Relaxed structures: R-3m NiBr2(0001) on Fd-3m Ge(111)

4 cells of NiBr2(0001) on 3 of Ge(111), with [2-1-10] along [1-21]; the film is strained by −4.9% and −4.9% in the plane and +5.4% along its normal. The learned potential PET-MAD placed the film on the substrate, for up to three pairs of terminations. DFT then relaxed up to 6 Å on each side of the interface, with the rest of the substrate held and the rest of the film rigid, and the same atoms of each slab alone.

The interface (24 Br, 42 Ge, 3 H and 12 Ni atoms), relaxed in r2SCAN+rVV10:
81
Lattice="0 6.9296 0 -6.0012 -3.4648 0 0 0 56" pbc="T T F"
H -5.991 1.156 7.416
H -1.99 1.156 7.416
H -3.99 4.621 7.416
Ge -5.992 1.157 8.958
Ge -1.992 1.157 8.958
Ge -3.992 4.622 8.958
Ge -5.993 -1.153 9.737
Ge -3.993 2.312 9.737
Ge -1.992 5.776 9.737
Ge -5.994 -1.154 12.182
Ge -3.993 2.311 12.182
Ge -1.993 5.775 12.182
Ge -3.994 0.001 13.004
Ge -5.994 3.465 13.004
Ge -1.993 3.465 13.004
Ge -4.001 0 15.453
Ge 0 0 15.453
Ge -2 3.465 15.453
Ge -4.001 -2.31 16.27
Ge -2 1.155 16.27
Ge 0 4.62 16.27
Ge -4.001 -2.31 18.72
Ge -2 1.155 18.72
Ge 0 4.62 18.72
Ge -2 -1.155 19.536
Ge -4.001 2.31 19.536
Ge 0 2.31 19.536
Ge -2 -1.155 21.986
Ge -4.001 2.31 21.986
Ge 0 2.31 21.986
Ge -4.001 0 22.803
Ge 0 0 22.803
Ge -2 3.465 22.803
Ge -4.004 -0.005 25.271
Ge -0.009 -0.001 25.271
Ge -2.004 3.467 25.271
Ge -4.004 -2.31 26.097
Ge -2.006 1.151 26.096
Ge -0.006 4.619 26.094
Ge -5.883 1.21 28.59
Ge -2.121 1.242 28.594
Ge -4.031 4.484 28.594
Ge -2.01 -1.154 28.972
Ge -0.01 2.312 29.188
Ge -4.011 2.311 29.797
Br -5.003 -2.875 32.781
Br -1.998 -1.148 32.752
Br -5.002 0.577 32.781
Br -1.992 2.317 32.78
Ni -4.001 -1.148 34.272
Ni -0.996 0.586 34.272
Ni -3.999 2.316 34.264
Ni -0.998 4.046 34.272
Br -2.998 0.584 35.749
Br -6 2.316 35.749
Br -2.999 4.05 35.749
Br -5.999 -1.148 35.76
Br -3.998 -1.149 39.075
Br -0.998 0.584 39.075
Br -3.998 2.316 39.075
Br -0.998 4.049 39.075
Ni -5.999 -1.149 40.57
Ni -2.998 0.584 40.57
Ni -5.999 2.316 40.57
Ni -2.998 4.049 40.57
Br -4.999 -2.881 42.065
Br -1.998 -1.149 42.065
Br -4.999 0.584 42.065
Br -1.998 2.316 42.065
Br -5.999 -1.149 45.472
Br -2.998 0.584 45.472
Br -5.999 2.316 45.472
Br -2.998 4.049 45.472
Ni -4.999 -2.881 46.968
Ni -1.998 -1.149 46.968
Ni -4.999 0.584 46.968
Ni -1.998 2.316 46.968
Br -3.998 -1.149 48.463
Br -0.998 0.584 48.463
Br -3.998 2.316 48.463
Br -0.998 4.049 48.463

The strained slab of R-3m NiBr2(0001) alone (24 Br and 12 Ni atoms), relaxed in r2SCAN+rVV10:
36
Lattice="0 6.9296 0 -6.0012 -3.4648 0 0 0 28.8" pbc="T T F"
Br -4.998 -2.88 6.521
Br -1.998 -1.147 6.521
Br -4.999 0.584 6.521
Br -1.998 2.317 6.521
Ni -3.998 -1.148 8.01
Ni -0.998 0.585 8.01
Ni -3.999 2.317 8.01
Ni -0.998 4.05 8.01
Br -5.998 -1.147 9.499
Br -2.998 0.584 9.499
Br -5.999 2.317 9.5
Br -2.998 4.049 9.499
Br -3.998 -1.149 12.905
Br -0.998 0.584 12.905
Br -3.998 2.316 12.905
Br -0.998 4.049 12.905
Ni -5.999 -1.148 14.4
Ni -2.998 0.584 14.4
Ni -5.999 2.316 14.4
Ni -2.998 4.049 14.4
Br -4.999 -2.881 15.895
Br -1.998 -1.149 15.895
Br -4.999 0.584 15.895
Br -1.998 2.316 15.895
Br -5.999 -1.148 19.302
Br -2.998 0.584 19.302
Br -5.999 2.316 19.302
Br -2.998 4.049 19.302
Ni -4.999 -2.881 20.798
Ni -1.998 -1.149 20.798
Ni -4.999 0.584 20.798
Ni -1.998 2.316 20.798
Br -3.998 -1.149 22.293
Br -0.998 0.584 22.293
Br -3.998 2.316 22.293
Br -0.998 4.049 22.293
